Relaxed structures from a DFT study of randomly placed Si atoms on Rh sites in RhSi (Pnma); 3.0 per 100 lattice sites, or 6% of the Rh sites

They can include metastable forms, forms that only their symmetry keeps from distorting, and reference structures, such as a clean host or a free molecule. Many lattices were held, and may come from another functional. Learned potentials proposed many of the starting structures, and made any amorphous part.

A periodic cell (94 Rh and 106 Si atoms), relaxed in PBEsol with the lattice free:
200
Lattice="-5.454 13.0072 -0.0131 -10.9488 -6.5148 -6.2008 -5.4538 -3.2647 12.3727" pbc="T T T"
Si -14.632 2.458 -5.742
Rh -10.971 -2.501 -4.978
Rh -10.914 -5.691 -4.939
Rh -13.654 0.725 -4.354
Rh -13.613 4.219 -4.292
Rh -13.598 7.195 -4.232
Si -11.725 5.701 -3.683
Si -11.964 2.408 -3.572
Si -12.007 -4.075 -3.497
Si -11.982 -0.877 -3.505
Si -17.37 5.688 -3.523
Si -11.931 9.005 -3.489
Si -15.487 3.962 -2.805
Si -10.012 -5.568 -2.716
Si -9.979 -2.45 -2.739
Si -15.411 0.772 -2.746
Si -9.982 0.757 -2.687
Si -9.88 4.033 -2.738
Si -10.063 7.376 -2.583
Si -13.686 5.663 -2.111
Rh -8.224 5.842 -2.026
Rh -8.182 8.844 -1.982
Rh -8.228 -4.004 -1.869
Rh -8.269 -0.844 -1.851
Rh -8.247 2.356 -1.903
Rh -13.688 2.474 -1.933
Rh -13.739 -4.079 -1.831
Rh -13.728 -0.903 -1.789
Rh -16.414 2.411 -1.298
Rh -5.523 2.368 -1.251
Rh -10.954 2.476 -1.27
Rh -11.043 5.608 -1.319
Rh -16.217 5.674 -1.321
Rh -10.974 -4.029 -1.226
Rh -11.001 -0.893 -1.235
Rh -5.511 -0.793 -1.23
Rh -5.499 5.547 -1.239
Rh -10.929 9.088 -1.238
Si -12.599 0.805 -0.665
Si -18.101 4.05 -0.45
Si -7.246 4.033 -0.474
Si -7.127 7.322 -0.45
Si -12.664 -5.705 -0.434
Si -12.71 -2.501 -0.38
Si -7.232 -2.39 -0.363
Si -7.269 0.785 -0.38
Si -12.606 3.991 -0.403
Si -12.605 7.43 -0.441
Si -7.21 10.586 -0.447
Si -1.75 0.789 -0.343
Si -14.694 2.611 0.235
Si -9.182 5.722 0.306
Si -14.748 -4.156 0.392
Si -9.215 -4.049 0.401
Si -14.746 -1.004 0.416
Si -9.257 -0.825 0.407
Si -3.746 -0.805 0.394
Si -3.771 2.401 0.41
Si -9.219 2.454 0.401
Si -3.745 5.639 0.38
Si -9.168 8.962 0.391
Si -14.653 5.7 0.471
Rh -10.927 -5.765 1.186
Rh -16.589 -2.488 1.222
Rh -10.975 -2.438 1.228
Rh -5.45 -2.398 1.242
Rh -16.129 0.826 1.245
Rh -5.48 4.02 1.241
Rh -16.345 4.105 1.189
Rh -10.876 4.156 1.22
Rh -10.886 7.311 1.178
Rh -5.413 7.287 1.186
Rh -5.412 10.61 1.208
Rh -11.248 0.833 1.316
Rh -5.51 0.792 1.252
Rh -8.329 0.795 1.849
Rh -19.066 4.015 1.827
Rh -13.593 4.027 1.82
Rh -2.751 4.043 1.84
Rh -8.18 4.117 1.82
Rh -13.621 7.325 1.782
Rh -8.153 7.291 1.788
Rh -8.15 10.599 1.82
Rh -8.213 -2.429 1.859
Rh -2.731 0.786 1.884
Si -13.635 1.291 1.943
Rh -13.659 -5.595 1.968
Rh -13.737 -2.606 2.013
Si -11.814 -4.12 2.623
Si -6.464 8.923 2.601
Si -11.891 8.963 2.647
Si -11.968 -0.919 2.66
Si -6.492 -0.822 2.708
Si -17.278 -0.684 2.672
Si -6.527 2.413 2.676
Si -17.318 2.49 2.681
Si -17.416 5.685 2.67
Si -11.878 5.748 2.693
Si -6.449 5.688 2.667
Si -11.738 2.647 2.78
Si -15.507 -5.929 3.439
Si -15.686 -2.597 3.38
Si -9.91 7.363 3.445
Si -9.918 -5.711 3.456
Si -9.948 -2.476 3.507
Si -4.45 -2.435 3.468
Si -4.505 0.776 3.49
Si -4.53 4.017 3.489
Si -15.366 4.143 3.452
Si -9.831 4.152 3.528
Si -10.035 0.784 3.565
Si -15.389 0.923 3.619
Si -13.779 -4.227 4.192
Rh -13.686 -7.339 4.346
Rh -8.213 -4.112 4.293
Si -13.75 -1.191 4.282
Rh -8.286 -0.822 4.313
Rh -19.079 2.5 4.337
Rh -13.644 2.493 4.293
Rh -13.648 5.737 4.315
Rh -8.178 8.928 4.298
Rh -2.69 -0.821 4.356
Rh -8.256 2.346 4.357
Rh -8.196 5.805 4.354
Rh -16.379 -4.213 4.892
Rh -11.003 -4.124 4.92
Rh -16.19 -0.902 4.88
Rh -11.129 -0.904 4.933
Rh -5.475 -0.86 4.936
Rh -16.399 5.706 4.916
Rh -10.913 8.962 4.91
Rh -16.433 -7.425 4.955
Rh -5.529 2.362 4.969
Rh -10.938 2.543 5.013
Rh -16.371 2.587 4.97
Rh -10.915 5.742 4.974
Rh -5.483 5.718 4.96
Si -7.177 4.056 5.567
Si -7.195 -2.46 5.746
Si -18.099 0.778 5.676
Si -12.618 0.889 5.749
Si -12.609 4.142 5.737
Si -12.645 -5.783 5.833
Si -12.67 -2.639 5.845
Si -18.133 -2.507 5.765
Si -7.209 0.726 5.781
Si -18.096 4.091 5.833
Si -12.589 7.37 5.776
Si -7.112 7.363 5.814
Si -9.173 -4.068 6.529
Si -9.242 -0.907 6.54
Si -20.108 2.448 6.54
Si -14.62 5.834 6.534
Si -9.134 8.972 6.536
Si -14.672 -7.381 6.635
Si -3.67 -0.844 6.598
Si -9.196 2.337 6.632
Si -14.671 2.426 6.591
Si -9.157 5.796 6.602
Si -14.763 -4.163 6.65
Si -14.701 -0.906 6.775
Rh -16.366 0.71 7.319
Rh -10.876 -5.689 7.433
Rh -16.404 -2.512 7.374
Rh -10.905 -2.534 7.41
Rh -5.41 -2.464 7.411
Rh -5.434 0.645 7.401
Rh -10.903 0.72 7.383
Rh -16.235 4.224 7.431
Rh -10.82 7.403 7.415
Rh -10.947 4.091 7.525
Rh -13.652 -5.703 8.023
Rh -13.658 -2.575 8.015
Rh -8.173 -2.482 8.008
Rh -13.626 0.805 7.975
Rh -13.577 7.39 8.04
Rh -8.182 0.663 8.051
Rh -8.04 7.393 8.074
Si -13.565 4.119 8.198
Si -8.135 4.089 8.199
Si -6.458 2.209 8.833
Si -11.925 -4.11 8.922
Si -11.927 -0.9 8.859
Si -6.487 -0.948 8.901
Si -11.798 2.302 8.876
Si -11.779 5.863 8.906
Si -11.878 8.977 8.899
Si -9.88 -5.64 9.684
Si -9.943 -2.484 9.652
Si -4.429 -2.467 9.661
Si -9.895 0.693 9.697
Si -9.798 7.386 9.701
Si -10.091 4.06 9.834
Rh -8.23 2.547 10.387
Rh -8.128 5.544 10.415
Rh -8.206 -4.032 10.526
Rh -8.227 -0.93 10.533
Rh -10.909 8.959 11.128
Rh -10.886 5.824 11.155
Si -7.253 0.762 11.916

A periodic cell (94 Rh and 106 Si atoms), relaxed in PBEsol with the lattice free:
200
Lattice="10.9251 -0.0024 6.1882 5.4469 0.0003 -12.3485 -0.003 16.3276 -0.0018" pbc="T T T"
Rh 5.261 0.742 -11.091
Rh 5.448 7.401 -11.114
Rh 5.455 10.591 -11.132
Rh 5.45 13.851 -11.127
Rh 5.225 4.127 -11.022
Rh 8.132 0.769 -10.48
Rh 8.206 7.404 -10.472
Rh 8.2 10.601 -10.532
Rh 8.197 13.874 -10.544
Si 8.296 4.086 -10.316
Si 9.928 9.025 -9.669
Si 4.432 12.215 -9.667
Si 9.914 12.246 -9.667
Si 9.918 15.479 -9.666
Si 9.987 2.317 -9.615
Si 4.63 2.394 -9.591
Si 10.011 5.837 -9.645
Si 4.485 5.897 -9.629
Si 4.443 9.016 -9.632
Si 4.521 15.355 -9.597
Si 6.414 10.638 -8.875
Si 6.461 13.834 -8.853
Si 6.491 0.75 -8.794
Si 6.26 4.126 -8.755
Si 6.492 7.41 -8.848
Rh 8.132 2.611 -8.149
Rh 8.148 5.561 -8.117
Rh 8.161 9.094 -7.988
Rh 8.151 12.232 -8.013
Rh 8.164 15.429 -8.012
Rh 5.426 2.361 -7.382
Rh 10.868 2.419 -7.381
Rh 10.871 5.685 -7.383
Rh 5.417 5.848 -7.372
Rh 5.431 8.975 -7.416
Rh 10.884 9.054 -7.422
Rh 5.395 12.246 -7.399
Rh 10.908 12.232 -7.4
Rh 5.429 15.493 -7.4
Rh 10.883 15.503 -7.423
Si 14.748 0.804 -6.8
Si 9.24 7.347 -6.849
Si 14.647 4.131 -6.719
Si 9.177 0.81 -6.626
Si 3.751 4.062 -6.621
Si 9.237 4.055 -6.552
Si 14.625 7.381 -6.575
Si 3.697 10.621 -6.557
Si 14.651 10.609 -6.582
Si 9.192 13.848 -6.56
Si 14.65 13.822 -6.583
Si 3.694 13.893 -6.603
Si 3.726 0.808 -6.537
Si 3.728 7.369 -6.546
Si 9.199 10.671 -6.545
Si 7.215 2.431 -5.792
Si 12.645 2.401 -5.815
Si 7.153 5.585 -5.799
Si 12.593 5.858 -5.762
Si 12.635 9.022 -5.801
Si 7.183 9.123 -5.8
Si 12.651 12.217 -5.76
Si 7.128 12.275 -5.776
Si 12.645 15.383 -5.83
Si 7.227 15.499 -5.735
Rh 5.501 4.001 -4.953
Rh 5.472 10.552 -4.951
Rh 5.47 13.978 -4.956
Rh 5.495 0.823 -4.921
Rh 11.071 0.751 -4.92
Rh 11.078 4.063 -4.927
Rh 5.673 7.398 -4.9
Rh 10.689 7.388 -4.915
Rh 10.925 10.559 -4.934
Rh 10.935 13.95 -4.929
Rh 8.259 0.859 -4.357
Rh 2.762 4.076 -4.35
Rh 2.73 0.89 -4.325
Rh 8.265 4.058 -4.326
Rh 2.817 7.237 -4.319
Rh 13.59 7.446 -4.306
Rh 13.646 10.591 -4.303
Rh 13.655 13.849 -4.295
Si 13.69 0.759 -4.158
Si 13.683 4.036 -4.233
Rh 2.764 10.791 -4.193
Rh 8.209 10.751 -4.222
Rh 2.758 13.74 -4.231
Rh 8.207 13.733 -4.213
Si 8.209 7.28 -4.097
Si 10.073 12.255 -3.568
Si 4.454 2.437 -3.455
Si 9.97 2.424 -3.503
Si 10.015 5.615 -3.47
Si 4.51 5.65 -3.505
Si 4.401 8.966 -3.524
Si 4.638 12.271 -3.545
Si 9.894 15.504 -3.486
Si 4.399 15.567 -3.511
Si 9.959 9.081 -3.423
Si 6.464 0.849 -2.709
Si 6.512 4.032 -2.682
Si 11.89 7.361 -2.666
Si 6.412 10.5 -2.727
Si 6.363 14.046 -2.712
Si 11.793 0.798 -2.579
Si 11.88 4.067 -2.576
Si 11.916 10.6 -2.627
Si 11.922 13.884 -2.645
Si 6.266 7.321 -2.54
Rh 13.641 2.388 -1.986
Rh 8.162 5.86 -1.955
Si 2.585 12.245 -2.028
Si 8.142 12.319 -2.034
Rh 8.198 2.402 -1.855
Rh 13.623 5.668 -1.922
Rh 8.153 8.829 -1.933
Rh 2.71 8.935 -1.872
Rh 2.689 15.557 -1.861
Rh 8.167 15.559 -1.864
Rh 13.619 15.625 -1.895
Rh 2.675 2.438 -1.804
Rh 2.72 5.704 -1.808
Rh 13.618 8.983 -1.777
Rh 13.57 12.223 -1.821
Rh 5.689 12.242 -1.309
Rh 5.444 2.449 -1.213
Rh 10.909 2.461 -1.205
Rh 5.451 5.569 -1.203
Rh 10.898 5.742 -1.229
Rh 10.898 8.936 -1.199
Rh 5.428 9.06 -1.216
Rh 10.73 12.26 -1.233
Rh 10.906 15.466 -1.205
Rh 5.425 15.592 -1.229
Si 3.722 4.043 -0.453
Si 3.772 13.915 -0.451
Si 3.698 0.83 -0.38
Si 9.192 0.822 -0.373
Si 9.148 4.113 -0.436
Si 3.758 7.336 -0.418
Si 9.206 7.325 -0.355
Si 9.213 10.477 -0.404
Si 3.74 10.619 -0.43
Si 9.184 13.993 -0.355
Si 7.199 2.445 0.417
Si 12.632 2.471 0.424
Si 7.167 5.711 0.42
Si 12.669 5.68 0.392
Si 1.7 5.769 0.44
Si 1.735 8.986 0.381
Si 7.177 8.961 0.399
Si 12.601 12.245 0.388
Si 1.712 15.485 0.4
Si 7.164 15.537 0.405
Si 1.646 2.415 0.468
Si 12.692 8.979 0.511
Si 1.683 12.232 0.491
Si 12.661 15.503 0.485
Si 7.181 12.251 0.574
Rh 5.454 0.798 1.241
Rh 10.92 4.118 1.245
Rh 5.478 7.392 1.217
Rh 5.492 10.629 1.218
Rh 10.963 10.595 1.23
Rh 5.485 13.872 1.21
Rh 10.953 13.874 1.236
Rh 10.936 0.831 1.266
Rh 5.33 4.052 1.31
Rh 10.977 7.3 1.257
Rh 8.164 4.102 1.844
Rh 8.208 7.341 1.844
Rh 8.234 10.557 1.8
Rh 8.216 13.934 1.844
Rh 8.202 0.802 1.865
Si 9.915 2.478 2.662
Si 9.91 5.716 2.702
Si 9.933 8.925 2.674
Si 9.938 12.232 2.661
Si 9.921 15.537 2.677
Si 11.837 13.978 3.441
Si 6.465 0.771 3.5
Si 11.875 0.844 3.532
Si 6.429 4.072 3.494
Si 11.916 4.108 3.477
Si 11.928 7.313 3.495
Si 6.461 7.399 3.519
Si 11.821 10.487 3.463
Si 6.476 10.637 3.463
Si 6.441 13.856 3.491
Rh 8.157 2.464 4.337
Rh 8.141 5.761 4.347
Rh 8.173 9.004 4.314
Rh 8.206 12.218 4.308
Rh 8.173 15.464 4.345
Rh 10.904 8.94 4.947
Rh 11.034 12.244 4.888
Rh 10.886 2.535 4.995
Rh 10.893 5.719 4.977
Rh 10.898 15.458 4.965

A periodic cell (94 Rh and 106 Si atoms), relaxed in PBEsol with the lattice free:
200
Lattice="5.4752 -9.7635 -6.1749 -10.9538 -9.772 0.01 -5.469 6.5185 -12.359" pbc="T T T"
Si -9.163 -10.585 -18.052
Rh -10.906 -12.156 -17.255
Rh -5.289 -8.958 -17.277
Rh -5.452 -5.628 -17.32
Rh -8.151 -8.874 -16.674
Rh -2.713 -5.64 -16.68
Rh -2.706 -2.414 -16.636
Rh -8.156 -12.349 -16.531
Si -6.508 -10.541 -15.851
Si -6.469 -7.26 -15.882
Si -11.975 -10.551 -15.773
Si -6.486 -4.039 -15.836
Si -0.983 -4.004 -15.827
Si -4.485 -5.658 -15.089
Si -9.947 -5.648 -15.079
Si -9.992 -12.098 -15.048
Si -4.474 -2.44 -15.036
Si -4.535 0.86 -14.987
Si -9.945 -8.929 -14.936
Si -4.654 -8.894 -14.932
Si -8.066 -13.756 -14.362
Rh -2.77 -7.427 -14.304
Rh -8.234 -10.55 -14.192
Rh -8.232 -7.248 -14.212
Rh -8.245 -4.052 -14.197
Rh -2.755 -4.132 -14.226
Rh -8.228 -0.922 -14.172
Rh -13.729 -7.273 -14.14
Rh -2.77 -0.661 -14.144
Rh -5.489 -10.625 -13.574
Rh -0.01 -7.253 -13.568
Rh -10.967 -7.203 -13.578
Rh -5.502 -7.17 -13.593
Rh -10.976 -4.074 -13.562
Rh -5.489 -4.081 -13.602
Rh -5.499 -0.87 -13.552
Rh -5.517 2.567 -13.584
Rh -0.009 -3.917 -13.509
Rh -10.964 -10.762 -13.378
Si -7.151 0.849 -13.054
Si -12.534 -8.888 -12.883
Si -1.95 -2.421 -12.86
Si -7.197 -8.868 -12.791
Si -1.677 -8.909 -12.763
Si -1.734 -5.717 -12.795
Si -7.132 -12.123 -12.683
Si -12.699 -5.659 -12.695
Si -7.236 -5.645 -12.719
Si -12.672 -2.467 -12.722
Si -7.183 -2.497 -12.716
Si -9.082 -13.978 -12.088
Si -3.73 -10.403 -12.008
Si -9.188 -7.282 -11.97
Si -3.747 -7.275 -11.983
Si -3.733 -4.123 -11.983
Si -9.195 -0.907 -11.989
Si -9.249 2.578 -11.997
Si -9.099 -10.528 -11.884
Si 1.762 -7.323 -11.932
Si -9.23 -4.076 -11.934
Si -14.708 -4.039 -11.946
Si -3.799 -0.812 -11.858
Si -3.787 2.533 -11.879
Si 0.016 -2.58 -11.347
Rh 0.062 -5.659 -11.165
Rh -5.207 -12.134 -11.097
Rh -11.025 -8.922 -11.078
Rh -5.455 -8.893 -11.15
Rh 0.029 -8.9 -11.147
Rh -10.928 -5.771 -11.109
Rh -5.446 -5.675 -11.102
Rh -5.424 -2.539 -11.099
Rh -10.913 -2.333 -11.102
Rh -5.766 0.842 -11.065
Rh -5.44 4.138 -11.096
Rh -8.116 -12.397 -10.492
Rh -8.2 -8.862 -10.505
Rh -2.701 -8.872 -10.517
Rh -8.197 -5.675 -10.479
Rh -2.685 -5.698 -10.526
Rh -2.637 -2.534 -10.494
Rh -8.147 -15.357 -10.435
Rh -8.18 -2.484 -10.447
Si -2.631 0.84 -10.392
Rh -13.653 -5.506 -10.318
Si -8.187 0.825 -10.293
Si -2.716 -12.212 -10.25
Si -6.243 -13.892 -9.827
Si -11.711 -4.056 -9.77
Si -6.47 -10.523 -9.729
Si -0.952 -10.455 -9.665
Si -6.464 -7.285 -9.651
Si -0.992 -7.306 -9.675
Si -6.407 -0.963 -9.67
Si -0.937 -0.92 -9.708
Si -6.489 -17.168 -9.637
Si -11.889 -7.23 -9.606
Si -0.98 -4.154 -9.634
Si -6.464 -4.112 -9.616
Si -6.442 2.593 -9.647
Si -9.891 -12.136 -8.91
Si -9.944 -8.959 -8.877
Si 1.005 -8.952 -8.873
Si -4.435 -8.893 -8.89
Si 0.973 -5.839 -8.916
Si -4.459 -5.711 -8.865
Si -4.444 -15.554 -8.822
Si -9.943 -5.733 -8.804
Si -4.401 -2.508 -8.835
Si -9.9 -2.424 -8.827
Si -4.681 0.813 -8.843
Si -4.516 4.106 -8.822
Si -4.681 -12.196 -8.684
Si -8.184 -13.948 -8.26
Rh -2.789 -0.648 -8.205
Rh -2.785 2.273 -8.17
Rh -2.843 -13.712 -8.114
Rh -2.792 -10.711 -8.149
Rh -8.217 -10.563 -8.103
Rh -8.238 -0.635 -8.111
Rh 2.722 -7.364 -8.029
Rh -8.236 -7.33 -8.015
Rh -2.738 -7.284 -8.029
Rh -8.234 -4.177 -7.967
Rh -2.686 -4.14 -8.004
Rh -10.988 -10.616 -7.462
Rh 0.234 -4.059 -7.505
Rh -5.489 -17.12 -7.38
Rh -5.691 -13.995 -7.413
Rh -0.057 -10.547 -7.425
Rh -5.51 -10.419 -7.422
Rh -10.984 -7.424 -7.408
Rh -5.48 -7.337 -7.418
Rh -0.015 -7.346 -7.416
Rh -5.468 -4.1 -7.376
Rh -11.015 -4.019 -7.405
Rh -5.498 -0.893 -7.405
Si -7.206 -2.445 -6.807
Si -1.747 -15.458 -6.585
Si -1.743 -12.197 -6.58
Si -7.164 -12.103 -6.597
Si -1.771 -8.978 -6.617
Si -7.223 -8.924 -6.558
Si -12.636 -5.829 -6.636
Si -1.799 -2.403 -6.645
Si -1.739 0.772 -6.576
Si 3.735 -8.978 -6.547
Si -7.183 -5.756 -6.538
Si -1.723 -5.723 -6.544
Si -7.191 -15.661 -6.447
Si -3.782 -13.83 -5.785
Si -9.229 -10.57 -5.822
Si -3.756 -10.566 -5.797
Si 1.72 -10.528 -5.778
Si -9.188 -7.402 -5.782
Si -3.718 -7.35 -5.782
Si -9.263 -4.239 -5.775
Si -3.787 -0.82 -5.791
Si 1.703 -7.348 -5.747
Si -3.728 -4.112 -5.732
Si 1.614 -4.051 -5.544
Rh -5.469 -12.214 -4.968
Rh -10.913 -5.885 -4.963
Rh -0.034 -2.37 -4.982
Rh -10.942 -8.99 -4.941
Rh 0.009 -8.957 -4.938
Rh -5.459 -8.944 -4.924
Rh -5.442 -5.775 -4.921
Rh 0.01 -5.735 -4.922
Rh -5.726 -2.466 -4.901
Rh -5.44 -15.474 -4.842
Rh -8.206 -12.151 -4.363
Rh -2.729 -12.188 -4.362
Rh -2.82 -2.409 -4.371
Rh -2.726 0.774 -4.357
Rh -8.197 -9.004 -4.321
Rh -2.725 -8.975 -4.344
Rh -8.195 -5.773 -4.282
Rh -2.709 -5.747 -4.278
Rh 2.743 -5.704 -4.311
Si -6.489 -13.81 -3.458
Si -6.468 -10.573 -3.473
Si -1.002 -7.366 -3.469
Si -6.433 -4.226 -3.456
Si -1.035 -4.035 -3.534
Si -1.028 -0.808 -3.47
Si -6.47 -7.375 -3.445
Si -9.952 -8.984 -2.683
Si -4.5 -8.981 -2.693
Si -4.567 -2.425 -2.701
Si 0.98 -2.4 -2.721
Si -4.446 -5.735 -2.641
Rh -2.797 -3.939 -1.859
Rh -8.248 -10.61 -1.814
Rh -8.234 -7.402 -1.794
Rh -2.791 -0.812 -1.85
Rh -5.503 -7.34 -1.224
Rh -5.547 -4.093 -1.225
Rh -0.036 -0.797 -1.224
Si -1.744 -2.382 -0.374
